Relaxed structures: Pbcn Mo2C(010) on Fmmm Cs2P3(001)

2 cells of Mo2C(010) on 1 of Cs2P3(001), with [10-1] along [110]; the film is strained by −0.2% and −4.2% in the plane and +2.4% along its normal. The learned potential PET-MAD placed the film on the substrate, for up to three pairs of terminations. DFT then relaxed up to 6 Å on each side of the interface, with the rest of the substrate held and the rest of the film rigid, and the same atoms of each slab alone.

The interface (16 C, 12 Cs, 32 Mo and 18 P atoms), relaxed in r2SCAN+rVV10:
78
Lattice="6.8602 0 0 0.3927 6.849 0 0 0 50.4" pbc="T T F"
Cs 0.197 3.427 7.513
P 3.626 3.428 8.896
P 4.896 2.092 9.972
P 2.348 4.761 9.974
Cs 1.565 1.411 11.056
Cs 5.687 5.439 11.054
P 4.916 2.095 12.114
P 2.33 4.751 12.117
P 3.627 3.425 13.206
Cs 3.43 0 14.792
Cs 0.196 3.425 14.792
P 0 0 16.377
P 5.589 1.346 17.463
P 1.664 5.503 17.463
Cs 2.088 1.972 18.534
Cs 5.165 4.877 18.534
P 5.589 1.346 19.606
P 1.664 5.503 19.606
P 0 0 20.692
Cs 3.43 0 22.277
Cs 0.196 3.425 22.277
P 3.627 3.425 23.863
P 4.931 2.113 24.979
P 2.313 4.735 24.971
Cs 1.561 1.42 26.139
Cs 5.692 5.45 26.093
P 4.875 2.072 27.12
P 2.412 4.819 27.108
P 3.62 3.427 28.222
Cs 7.041 3.578 29.478
C 1.793 1.9 31.918
C 5.43 5.357 31.908
Mo 3.69 2.368 32.087
Mo 3.527 4.911 32.103
Mo 6.757 1.467 32.168
Mo 0.461 5.796 32.166
C 5.195 1.923 33.468
C 2.016 5.347 33.477
Mo 2.01 0.521 33.607
Mo 1.605 3.327 33.598
Mo 5.613 3.94 33.6
Mo 5.212 6.747 33.604
Mo 6.635 1.611 35.049
C 3.416 0.208 35.106
Mo 3.801 2.232 35.051
C 7.04 3.633 35.086
Mo 3.419 5.034 35.052
Mo 0.583 5.656 35.051
C 6.843 0.211 36.618
Mo 2.013 0.484 36.623
Mo 1.577 3.36 36.62
C 3.61 3.634 36.627
Mo 5.643 3.906 36.62
Mo 5.207 6.783 36.624
Mo 6.62 1.651 38.136
C 1.796 1.921 38.145
Mo 3.834 2.192 38.134
Mo 3.386 5.076 38.136
C 5.423 5.346 38.145
Mo 0.6 5.617 38.134
Mo 1.988 0.501 39.702
C 5.227 1.918 39.689
Mo 1.607 3.336 39.707
Mo 5.614 3.926 39.702
C 1.993 5.343 39.689
Mo 5.234 6.761 39.707
C 3.408 0.21 41.247
Mo 6.663 1.604 41.203
Mo 3.79 2.237 41.197
C 7.035 3.634 41.247
Mo 3.43 5.029 41.203
Mo 0.557 5.661 41.197
Mo 1.884 0.617 42.61
Mo 1.704 3.226 42.609
Mo 5.511 4.041 42.61
Mo 5.331 6.651 42.609
C 6.844 0.201 42.85
C 3.61 3.626 42.85

The strained slab of Pbcn Mo2C(010) alone (16 C and 32 Mo atoms), relaxed in r2SCAN+rVV10:
48
Lattice="6.8602 0 0 0.3927 6.849 0 0 0 24" pbc="T T F"
C 1.8 1.929 6.536
C 5.426 5.353 6.536
Mo 6.774 1.484 6.745
Mo 3.69 2.36 6.746
Mo 3.54 4.908 6.745
Mo 0.456 5.784 6.746
C 5.232 1.922 8.076
C 1.998 5.347 8.076
Mo 1.995 0.52 8.226
Mo 1.606 3.326 8.231
Mo 5.622 3.945 8.226
Mo 5.232 6.75 8.231
C 3.416 0.212 9.713
Mo 6.648 1.612 9.666
Mo 3.815 2.235 9.666
C 7.043 3.637 9.713
Mo 3.414 5.036 9.666
Mo 0.581 5.66 9.666
C 6.847 0.212 11.236
Mo 2.019 0.483 11.238
Mo 1.582 3.363 11.237
C 3.613 3.636 11.236
Mo 5.646 3.908 11.238
Mo 5.208 6.787 11.237
Mo 3.838 2.194 12.749
Mo 0.604 5.619 12.749
Mo 6.624 1.653 12.751
C 1.8 1.923 12.761
Mo 3.39 5.078 12.751
C 5.426 5.348 12.761
Mo 1.992 0.504 14.317
C 5.231 1.921 14.305
Mo 1.611 3.338 14.323
Mo 5.618 3.928 14.317
C 1.997 5.345 14.305
Mo 5.237 6.763 14.323
Mo 6.667 1.606 15.818
Mo 3.794 2.239 15.812
Mo 3.433 5.031 15.818
Mo 0.56 5.663 15.812
C 3.412 0.212 15.862
C 7.038 3.636 15.862
Mo 1.888 0.619 17.225
Mo 1.708 3.228 17.224
Mo 5.514 4.043 17.225
Mo 5.334 6.653 17.224
C 6.848 0.203 17.466
C 3.614 3.628 17.466

The interface (16 C, 12 Cs, 32 Mo and 18 P atoms), relaxed in r2SCAN+rVV10:
78
Lattice="6.8602 0 0 0.3927 6.849 0 0 0 50.4" pbc="T T F"
Cs 0.197 3.427 7.356
P 3.626 3.428 8.739
P 4.896 2.092 9.815
P 2.348 4.761 9.817
Cs 1.565 1.411 10.899
Cs 5.687 5.439 10.897
P 4.916 2.095 11.957
P 2.33 4.751 11.96
P 3.627 3.425 13.049
Cs 3.43 0 14.635
Cs 0.196 3.425 14.635
P 0 0 16.22
P 5.589 1.346 17.306
P 1.664 5.503 17.306
Cs 2.088 1.972 18.377
Cs 5.165 4.877 18.377
P 5.589 1.346 19.449
P 1.664 5.503 19.449
P 0 0 20.535
Cs 3.43 0 22.12
Cs 0.196 3.425 22.12
P 3.627 3.425 23.706
P 4.946 2.119 24.811
P 2.323 4.752 24.804
Cs 5.696 5.453 25.931
Cs 1.575 1.425 25.953
P 2.389 4.802 26.942
P 4.889 2.082 26.951
P 3.639 3.445 28.043
Cs 0.209 3.494 29.401
C 1.893 1.808 32.007
C 5.551 5.276 32.001
Mo 3.863 1.946 32.336
Mo 3.582 5.139 32.338
Mo 6.797 1.693 32.402
Mo 0.647 5.392 32.398
C 0.096 0.117 33.636
Mo 2.161 0.345 33.608
Mo 1.669 3.324 33.596
C 3.724 3.542 33.564
Mo 5.778 3.764 33.597
Mo 5.283 6.74 33.607
C 3.527 0.119 35.184
Mo 6.777 1.506 35.232
Mo 3.909 2.166 35.209
C 0.293 3.543 35.179
Mo 3.537 4.919 35.208
Mo 0.668 5.579 35.233
Mo 2.126 0.421 36.738
C 5.336 1.832 36.69
Mo 1.697 3.238 36.739
Mo 5.749 3.848 36.739
C 2.112 5.253 36.689
Mo 5.319 6.666 36.738
Mo 6.73 1.559 38.27
C 1.909 1.83 38.277
Mo 3.948 2.107 38.264
Mo 3.497 4.984 38.27
C 5.535 5.255 38.277
Mo 0.714 5.531 38.264
C 0.097 0.116 39.779
Mo 2.143 0.394 39.782
Mo 1.677 3.267 39.787
C 3.724 3.541 39.779
Mo 5.769 3.818 39.782
Mo 5.303 6.692 39.787
C 3.523 0.12 41.401
Mo 6.805 1.5 41.373
Mo 3.877 2.163 41.376
C 0.289 3.544 41.401
Mo 3.571 4.925 41.373
Mo 0.643 5.588 41.376
Mo 1.942 0.354 42.645
Mo 1.876 3.31 42.641
Mo 5.568 3.779 42.645
Mo 5.502 6.735 42.641
C 5.341 1.831 43.015
C 2.108 5.255 43.015

The strained slab of Pbcn Mo2C(010) alone (16 C and 32 Mo atoms), relaxed in r2SCAN+rVV10:
48
Lattice="6.8602 0 0 0.3927 6.849 0 0 0 25.6" pbc="T T F"
C 1.917 1.835 7.318
C 5.543 5.259 7.318
Mo 6.82 1.725 7.676
Mo 3.874 1.945 7.675
Mo 3.587 5.149 7.676
Mo 0.64 5.37 7.675
C 0.104 0.122 8.895
Mo 2.161 0.341 8.914
Mo 1.673 3.328 8.914
C 3.73 3.547 8.895
Mo 5.787 3.766 8.914
Mo 5.299 6.753 8.914
C 3.534 0.123 10.492
Mo 6.78 1.504 10.526
Mo 3.913 2.165 10.526
C 0.3 3.547 10.492
Mo 3.547 4.929 10.526
Mo 0.679 5.59 10.526
Mo 2.131 0.426 12.049
C 5.348 1.834 11.995
Mo 1.702 3.245 12.049
Mo 5.758 3.85 12.049
C 2.114 5.259 11.995
Mo 5.328 6.669 12.049
Mo 6.737 1.563 13.578
C 1.916 1.834 13.585
Mo 3.954 2.11 13.572
Mo 3.504 4.987 13.578
C 5.542 5.258 13.585
Mo 0.721 5.535 13.572
C 0.104 0.12 15.086
Mo 2.149 0.398 15.09
Mo 1.684 3.271 15.095
C 3.731 3.544 15.086
Mo 5.776 3.822 15.09
Mo 5.31 6.695 15.095
C 3.53 0.123 16.708
Mo 6.812 1.504 16.68
Mo 3.884 2.167 16.684
C 0.296 3.548 16.708
Mo 3.578 4.928 16.68
Mo 0.65 5.591 16.684
Mo 1.883 3.314 17.949
Mo 5.509 6.738 17.949
Mo 1.948 0.358 17.953
Mo 5.575 3.783 17.953
C 5.348 1.834 18.323
C 2.114 5.259 18.323
